Relaxed structures: Im-3m Li(110) on I4/mcm Ta5Ge3(110)

8 cells of Li(110) on 2 of Ta5Ge3(110), with [1-10] along [001]; the film is strained by +4.7% and +2.6% in the plane and −2.3% along its normal. The learned potential PET-MAD placed the film on the substrate, for up to three pairs of terminations. DFT then relaxed up to 6 Å on each side of the interface, with the rest of the substrate held and the rest of the film rigid, and the same atoms of each slab alone.

The interface (Ge24Li40Ta40), relaxed in r2SCAN+rVV10:
104
Lattice="5.142 0 0 0 14.2526 0 0 0 38.4" pbc="T T F"
Ge 3.856 7.122 7.099
Ge 1.285 14.249 7.099
Ta 0.009 2.112 8.122
Ge 2.581 3.562 8.077
Ta 0.001 5.012 8.127
Ta 2.58 9.238 8.122
Ge 0.01 10.688 8.077
Ta 2.572 12.139 8.127
Ta 2.672 1.049 9.123
Ta 2.482 6.075 9.121
Ta 0.101 8.175 9.123
Ta 5.053 13.202 9.121
Ta 1.29 3.572 10.522
Ta 3.855 3.551 10.529
Ta 1.284 10.678 10.529
Ta 3.861 10.698 10.522
Ge 0.025 1.183 10.567
Ge 5.112 5.943 10.569
Ge 2.596 8.31 10.567
Ge 2.541 13.07 10.569
Ta 2.575 1.065 11.982
Ta 2.568 6.062 11.982
Ta 0.004 8.191 11.982
Ta 5.139 13.188 11.982
Ge 2.571 3.563 12.921
Ge 0 10.69 12.921
Ta 0 2.123 13.051
Ta 0 5.003 13.051
Ta 2.571 9.249 13.051
Ta 2.571 12.13 13.051
Ge 1.286 0 14.109
Ge 3.857 0 14.109
Ge 1.286 7.126 14.109
Ge 3.857 7.126 14.109
Ta 2.571 2.123 15.167
Ta 2.571 5.003 15.167
Ta 0 9.249 15.167
Ta 0 12.13 15.167
Ge 0 3.563 15.297
Ge 2.571 10.69 15.297
Ta 0.008 1.056 16.247
Ta 5.131 6.071 16.248
Ta 2.582 8.18 16.248
Ta 2.561 13.197 16.244
Ta 3.853 3.575 17.648
Ta 1.286 10.706 17.649
Ta 3.854 10.673 17.645
Ge 2.595 1.202 17.687
Ta 1.278 3.548 17.65
Ge 2.532 5.921 17.695
Ge 0.039 8.327 17.687
Ge 5.1 13.051 17.683
Ta 0.058 0.999 19.164
Ta 5.053 6.124 19.168
Ta 2.675 8.134 19.154
Ta 2.462 13.251 19.154
Ge 5.138 3.562 20.01
Ge 2.584 10.696 20.01
Ta 2.546 2.144 20.139
Ta 0.01 9.277 20.135
Ta 5.122 12.113 20.133
Ta 2.58 4.971 20.154
Ge 1.303 7.115 21.266
Ge 3.817 14.241 21.292
Li 1.24 0.01 21.578
Li 3.893 7.181 21.664
Li 5.018 2.128 21.98
Li 0.045 4.935 22.028
Li 2.466 9.311 22
Li 2.548 12.125 22.01
Li 4.937 10.696 22.817
Li 2.533 3.419 23.047
Li 2.341 6.105 23.533
Li 0.605 8.153 23.62
Li 4.884 13.357 23.766
Li 2.552 0.618 23.866
Li 5.121 2.371 24.612
Li 3.38 8.841 24.594
Li 2.003 11.32 24.576
Li 4.789 5.525 24.655
Li 4.321 0.389 26.756
Li 1.75 2.17 26.756
Li 4.321 3.952 26.756
Li 1.75 5.733 26.756
Li 4.321 7.515 26.756
Li 1.75 9.297 26.756
Li 4.321 11.078 26.756
Li 1.75 12.86 26.756
Li 1.748 0.39 29.135
Li 4.319 2.171 29.135
Li 1.748 3.953 29.135
Li 4.319 5.734 29.135
Li 1.748 7.516 29.135
Li 4.319 9.298 29.135
Li 1.748 11.079 29.135
Li 4.319 12.861 29.135
Li 4.312 0.391 31.468
Li 1.741 2.172 31.468
Li 4.312 3.954 31.468
Li 1.741 5.736 31.468
Li 4.312 7.517 31.468
Li 1.741 9.299 31.468
Li 4.312 11.08 31.468
Li 1.741 12.862 31.468

The strained slab of Im-3m Li(110) alone (Li40), relaxed in r2SCAN+rVV10:
40
Lattice="5.142 0 0 0 14.2526 0 0 0 23.04" pbc="T T F"
Li 4.215 0.317 6.812
Li 1.645 2.105 6.809
Li 4.216 3.889 6.813
Li 1.648 5.664 6.814
Li 4.221 7.445 6.816
Li 1.648 9.226 6.802
Li 4.208 11.016 6.802
Li 1.643 12.789 6.828
Li 4.262 2.107 9.145
Li 1.689 3.881 9.149
Li 1.701 7.446 9.15
Li 4.279 9.236 9.148
Li 1.691 0.325 9.153
Li 4.269 5.664 9.153
Li 1.694 10.991 9.151
Li 4.255 12.782 9.154
Li 4.293 0.319 11.526
Li 1.722 2.1 11.526
Li 4.293 3.882 11.526
Li 1.722 5.663 11.526
Li 4.293 7.445 11.526
Li 1.722 9.226 11.526
Li 4.293 11.008 11.526
Li 1.722 12.79 11.526
Li 1.72 0.32 13.906
Li 4.292 2.101 13.906
Li 1.72 3.883 13.906
Li 4.292 5.664 13.906
Li 1.72 7.446 13.906
Li 4.292 9.227 13.906
Li 1.72 11.009 13.906
Li 4.292 12.79 13.906
Li 4.285 0.321 16.238
Li 1.714 2.102 16.238
Li 4.285 3.884 16.238
Li 1.714 5.665 16.238
Li 4.285 7.447 16.238
Li 1.714 9.228 16.238
Li 4.285 11.01 16.238
Li 1.714 12.792 16.238

The interface (Ge24Li40Ta40), relaxed in r2SCAN+rVV10:
104
Lattice="5.142 0 0 0 14.2526 0 0 0 38.4" pbc="T T F"
Ge 2.578 3.557 7.191
Ge 0.007 10.683 7.191
Ta 5.141 2.169 7.349
Ta 2.57 9.296 7.349
Ta 0.001 4.955 7.353
Ta 2.572 12.082 7.353
Ta 2.571 1.031 8.262
Ta 2.575 6.093 8.262
Ta 0 8.158 8.262
Ta 0.004 13.22 8.262
Ge 5.135 1.177 9.735
Ta 1.287 3.562 9.662
Ta 3.852 3.564 9.665
Ge 5.137 5.951 9.736
Ge 2.564 8.303 9.735
Ta 1.281 10.69 9.665
Ta 3.858 10.688 9.662
Ge 2.567 13.077 9.736
Ta 2.569 1.071 11.127
Ta 2.571 6.059 11.126
Ta 5.14 8.198 11.127
Ta 0 13.186 11.126
Ge 2.566 3.566 12.066
Ge 5.137 10.693 12.066
Ta 0 2.123 12.206
Ta 0 5.003 12.206
Ta 2.571 9.249 12.206
Ta 2.571 12.13 12.206
Ge 1.286 0 13.264
Ge 3.857 0 13.264
Ge 1.286 7.126 13.264
Ge 3.857 7.126 13.264
Ta 2.571 2.123 14.322
Ta 2.571 5.003 14.322
Ta 0 9.249 14.322
Ta 0 12.13 14.322
Ge 0 3.563 14.453
Ge 2.571 10.69 14.453
Ta 0 1.06 15.389
Ta 0.001 6.068 15.396
Ta 2.572 8.185 15.396
Ta 2.571 13.193 15.389
Ge 2.57 1.198 16.829
Ta 1.285 3.572 16.815
Ta 3.857 3.571 16.815
Ge 2.571 5.937 16.835
Ge 0 8.316 16.835
Ta 1.286 10.681 16.815
Ta 3.856 10.681 16.815
Ge 5.141 13.055 16.829
Ta 5.141 1.043 18.255
Ta 0 6.106 18.301
Ta 2.571 8.147 18.301
Ta 2.57 13.21 18.255
Ge 0.002 3.562 19.222
Ge 2.573 10.691 19.222
Ta 2.572 2.141 19.294
Ta 2.573 5.004 19.3
Ta 0.002 9.249 19.301
Ta 0.001 12.111 19.294
Ge 1.285 0.002 20.41
Ge 3.856 14.25 20.41
Ge 1.286 7.123 20.509
Ge 3.857 7.129 20.509
Li 5.132 5.044 21.265
Li 2.562 9.209 21.265
Li 5.133 2.091 21.36
Li 2.563 12.161 21.36
Li 2.549 3.671 21.943
Li 5.122 10.582 21.943
Li 2.575 0.906 22.396
Li 0.004 13.347 22.396
Li 2.589 6.385 22.798
Li 0.018 7.868 22.797
Li 0.075 4.402 24.182
Li 2.647 9.85 24.181
Li 0.083 1.064 24.359
Li 2.653 13.187 24.359
Li 2.674 2.728 24.581
Li 0.102 11.523 24.581
Li 2.771 0.89 26.697
Li 0.2 2.672 26.697
Li 2.771 4.453 26.697
Li 0.2 6.235 26.697
Li 2.771 8.017 26.697
Li 0.2 9.798 26.697
Li 2.771 11.58 26.697
Li 0.2 13.361 26.697
Li 0.198 0.891 29.077
Li 2.769 2.673 29.077
Li 0.198 4.454 29.077
Li 2.769 6.236 29.077
Li 0.198 8.018 29.077
Li 2.769 9.799 29.077
Li 0.198 11.581 29.077
Li 2.769 13.362 29.077
Li 2.762 0.892 31.409
Li 0.191 2.674 31.409
Li 2.762 4.455 31.409
Li 0.191 6.237 31.409
Li 2.762 8.019 31.409
Li 0.191 9.8 31.409
Li 2.762 11.582 31.409
Li 0.191 13.363 31.409

The interface (Ge24Li40Ta40), relaxed in r2SCAN+rVV10:
104
Lattice="5.142 0 0 0 14.2526 0 0 0 38.4" pbc="T T F"
Ge 1.289 0 7.239
Ge 3.861 0.001 7.239
Ge 1.29 7.127 7.239
Ge 3.86 7.126 7.239
Ta 0.005 2.115 8.345
Ta 0.006 5.01 8.347
Ta 2.576 9.242 8.345
Ta 2.578 12.136 8.347
Ge 2.578 3.561 8.367
Ge 0.007 10.687 8.367
Ta 2.574 1.079 9.424
Ta 2.577 6.042 9.422
Ta 0.003 8.205 9.424
Ta 0.006 13.169 9.422
Ge 5.135 1.186 10.819
Ta 1.29 3.561 10.817
Ta 3.849 3.564 10.819
Ge 5.138 5.941 10.821
Ge 2.564 8.312 10.819
Ta 1.278 10.69 10.819
Ta 3.861 10.687 10.817
Ge 2.567 13.068 10.821
Ta 2.57 1.058 12.272
Ta 2.572 6.069 12.271
Ta 5.141 8.185 12.272
Ta 0.001 13.195 12.271
Ge 2.571 3.563 13.199
Ge 0 10.69 13.199
Ta 0 2.123 13.329
Ta 0 5.003 13.329
Ta 2.571 9.249 13.329
Ta 2.571 12.13 13.329
Ge 1.286 0 14.387
Ge 3.857 0 14.387
Ge 1.286 7.126 14.387
Ge 3.857 7.126 14.387
Ta 2.563 2.109 15.442
Ta 2.575 5.016 15.441
Ta 0.008 9.236 15.441
Ta 5.138 12.143 15.442
Ge 5.139 3.563 15.558
Ge 2.573 10.69 15.558
Ta 5.133 1.057 16.535
Ta 0.003 6.071 16.534
Ta 2.581 8.183 16.535
Ta 2.568 13.198 16.535
Ta 1.274 3.571 17.915
Ta 3.853 3.556 17.909
Ta 1.297 10.697 17.915
Ta 3.861 10.683 17.909
Ge 2.549 1.208 17.968
Ge 2.577 5.92 17.964
Ge 0.022 8.335 17.966
Ge 5.135 13.047 17.966
Ta 5.077 1.015 19.422
Ta 0.043 6.111 19.413
Ta 2.639 8.138 19.423
Ta 2.528 13.235 19.415
Ge 5.123 3.566 20.281
Ge 2.59 10.689 20.28
Ta 2.466 2.196 20.401
Ta 2.638 4.939 20.398
Ta 0.107 9.321 20.399
Ta 5.073 12.062 20.399
Li 1.032 0.121 21.918
Li 4.12 6.978 21.918
Li 1.538 7.251 21.919
Li 3.593 14.109 21.918
Li 4.556 2.358 22.327
Li 3.17 9.49 22.332
Li 0.599 4.712 22.357
Li 1.986 11.845 22.35
Li 1.879 2.333 23.76
Li 3.273 4.764 23.756
Li 0.707 9.466 23.759
Li 4.455 11.896 23.756
Li 4.237 0.746 24.471
Li 0.935 6.374 24.468
Li 3.503 7.871 24.47
Li 1.663 13.498 24.469
Li 1.303 0.886 26.609
Li 3.874 2.667 26.609
Li 1.303 4.449 26.609
Li 3.874 6.23 26.609
Li 1.303 8.012 26.609
Li 3.874 9.794 26.609
Li 1.303 11.575 26.609
Li 3.874 13.357 26.609
Li 3.872 0.887 28.989
Li 1.301 2.668 28.989
Li 3.872 4.45 28.989
Li 1.301 6.231 28.989
Li 3.872 8.013 28.989
Li 1.301 9.795 28.989
Li 3.872 11.576 28.989
Li 1.301 13.358 28.989
Li 1.294 0.888 31.321
Li 3.865 2.669 31.321
Li 1.294 4.451 31.321
Li 3.865 6.232 31.321
Li 1.294 8.014 31.321
Li 3.865 9.796 31.321
Li 1.294 11.577 31.321
Li 3.865 13.359 31.321
